Relaxed structures: P-6m2 MoP(10-11) on Pmn21 AgCd2GaS4(010)

4 cells of MoP(10-11) on 1 of AgCd2GaS4(010), with [1-210] along [001]; the film is strained by +2.3% and −4.0% in the plane and +0.7% along its normal. The learned potential PET-MAD placed the film on the substrate, for up to three pairs of terminations. DFT then relaxed up to 6 Å on each side of the interface, with the rest of the substrate held and the rest of the film rigid, and the same atoms of each slab alone.

The interface (8 Ag, 16 Cd, 8 Ga, 24 Mo, 24 P and 32 S atoms), relaxed in r2SCAN+rVV10:
112
Lattice="6.6091 0 0 0 8.1352 0 0 0 51.84" pbc="T T F"
S 6.037 2.192 6.67
S 6.035 5.959 6.68
Cd 3.757 2.042 7.445
Cd 3.752 6.091 7.453
Ga 0.026 4.073 7.749
S 2.34 4.066 7.723
Ag 6.53 0.011 7.874
S 2.523 0.002 8.184
S 5.902 4.068 9.972
Ag 3.346 4.065 10.083
Ga 3.315 0 10.322
S 5.591 0 10.304
S 2.567 1.896 11.301
Cd 0.03 2.056 11.309
Cd 0.03 6.079 11.309
S 2.567 6.239 11.301
Cd 3.335 2.011 13.724
S 5.872 2.171 13.732
S 5.872 5.964 13.732
Cd 3.335 6.124 13.724
S 2.287 4.068 14.741
Ga 0.011 4.068 14.754
Ag 0.008 0 14.855
S 2.542 0 15.039
S 5.847 4.068 16.896
Ag 3.312 4.068 17.08
Ga 3.316 0 17.182
S 5.591 0 17.194
S 2.567 1.896 18.204
Cd 0.03 2.056 18.211
Cd 0.03 6.079 18.211
S 2.567 6.239 18.204
Cd 3.335 2.011 20.627
S 5.872 2.171 20.634
S 5.872 5.964 20.634
Cd 3.335 6.124 20.627
S 2.287 4.068 21.644
Ga 0.011 4.068 21.656
Ag 0.008 0 21.758
S 2.542 0 21.942
S 5.847 4.068 23.799
Ag 3.312 4.068 23.983
Ga 3.316 0 24.084
S 5.591 0 24.096
S 2.567 1.896 25.106
Cd 0.03 2.056 25.114
Cd 0.03 6.079 25.114
S 2.567 6.239 25.106
S 5.822 2.228 27.484
S 5.835 5.958 27.505
Cd 3.311 6.162 27.532
Cd 3.288 2.021 27.552
Ag 0.031 0.053 28.412
S 2.253 4.106 28.556
Ga 6.579 4.089 28.568
S 2.52 0.011 28.885
S 5.77 3.902 30.68
S 5.63 7.984 30.732
Ag 3.206 4.486 30.881
Ga 3.412 0.147 30.998
S 2.652 2.131 31.842
Cd 0.112 1.785 31.901
Cd 6.097 5.877 32.185
S 2.707 6.501 32.373
Mo 2.669 2.58 34.278
Mo 1.098 6.661 34.368
Mo 4.289 6.683 34.362
P 6.003 0.236 34.477
Mo 5.927 2.602 34.482
P 1.006 4.278 34.542
P 4.312 4.299 34.554
P 2.682 0.274 34.701
Mo 1.01 0.912 36.399
Mo 4.36 0.911 36.405
Mo 2.672 4.967 36.367
Mo 5.98 5.001 36.382
P 2.682 2.623 36.781
P 5.992 2.664 36.81
P 1.026 6.697 36.783
P 4.327 6.696 36.777
Mo 1.036 3.222 38.506
Mo 4.327 3.223 38.509
Mo 2.677 7.282 38.496
Mo 5.982 7.294 38.502
P 1.028 0.874 38.861
P 4.329 0.874 38.86
P 2.681 4.945 38.851
P 5.984 4.947 38.857
Mo 2.68 1.449 40.604
Mo 5.984 1.449 40.604
Mo 1.028 5.517 40.604
Mo 4.332 5.517 40.604
P 1.026 3.173 40.971
P 4.331 3.173 40.971
P 2.678 7.241 40.971
P 5.983 7.241 40.971
Mo 2.678 3.769 42.698
Mo 5.983 3.769 42.698
Mo 1.026 7.836 42.698
Mo 4.33 7.836 42.698
P 2.679 1.435 43.083
P 5.983 1.435 43.083
P 1.026 5.503 43.083
P 4.331 5.503 43.083
Mo 1.027 2.07 44.701
Mo 4.332 2.07 44.701
Mo 2.679 6.138 44.701
Mo 5.984 6.138 44.701
P 2.679 3.782 45.233
P 5.984 3.782 45.233
P 1.027 7.85 45.233
P 4.331 7.85 45.233

The strained slab of P-6m2 MoP(10-11) alone (24 Mo and 24 P atoms), relaxed in r2SCAN+rVV10:
48
Lattice="6.6091 0 0 0 8.1352 0 0 0 24" pbc="T T F"
Mo 2.68 2.657 6.596
Mo 5.984 2.657 6.596
Mo 1.028 6.725 6.596
Mo 4.332 6.725 6.596
P 2.68 0.27 6.685
P 5.984 0.27 6.685
P 1.027 4.338 6.685
P 4.332 4.338 6.685
Mo 1.027 0.961 8.578
Mo 4.332 0.961 8.578
Mo 2.68 5.029 8.578
Mo 5.984 5.029 8.578
P 2.68 2.674 8.938
P 5.984 2.674 8.938
P 1.027 6.741 8.938
P 4.332 6.741 8.938
Mo 1.027 3.289 10.669
Mo 4.332 3.289 10.669
Mo 2.679 7.357 10.669
Mo 5.984 7.357 10.669
P 1.027 0.941 11.027
P 4.332 0.941 11.027
P 2.68 5.008 11.027
P 5.984 5.008 11.027
Mo 2.68 1.527 12.77
Mo 5.984 1.527 12.77
Mo 1.027 5.594 12.77
Mo 4.332 5.594 12.77
P 1.026 3.25 13.138
P 4.33 3.25 13.138
P 2.678 7.318 13.138
P 5.983 7.318 13.138
Mo 2.678 3.846 14.865
Mo 5.983 3.846 14.865
Mo 1.026 7.914 14.865
Mo 4.33 7.914 14.865
P 2.678 1.512 15.249
P 5.983 1.512 15.249
P 1.026 5.58 15.249
P 4.331 5.58 15.249
Mo 1.027 2.147 16.868
Mo 4.332 2.147 16.868
Mo 2.679 6.215 16.868
Mo 5.984 6.215 16.868
P 2.679 3.86 17.399
P 5.984 3.86 17.399
P 1.027 7.927 17.399
P 4.331 7.927 17.399
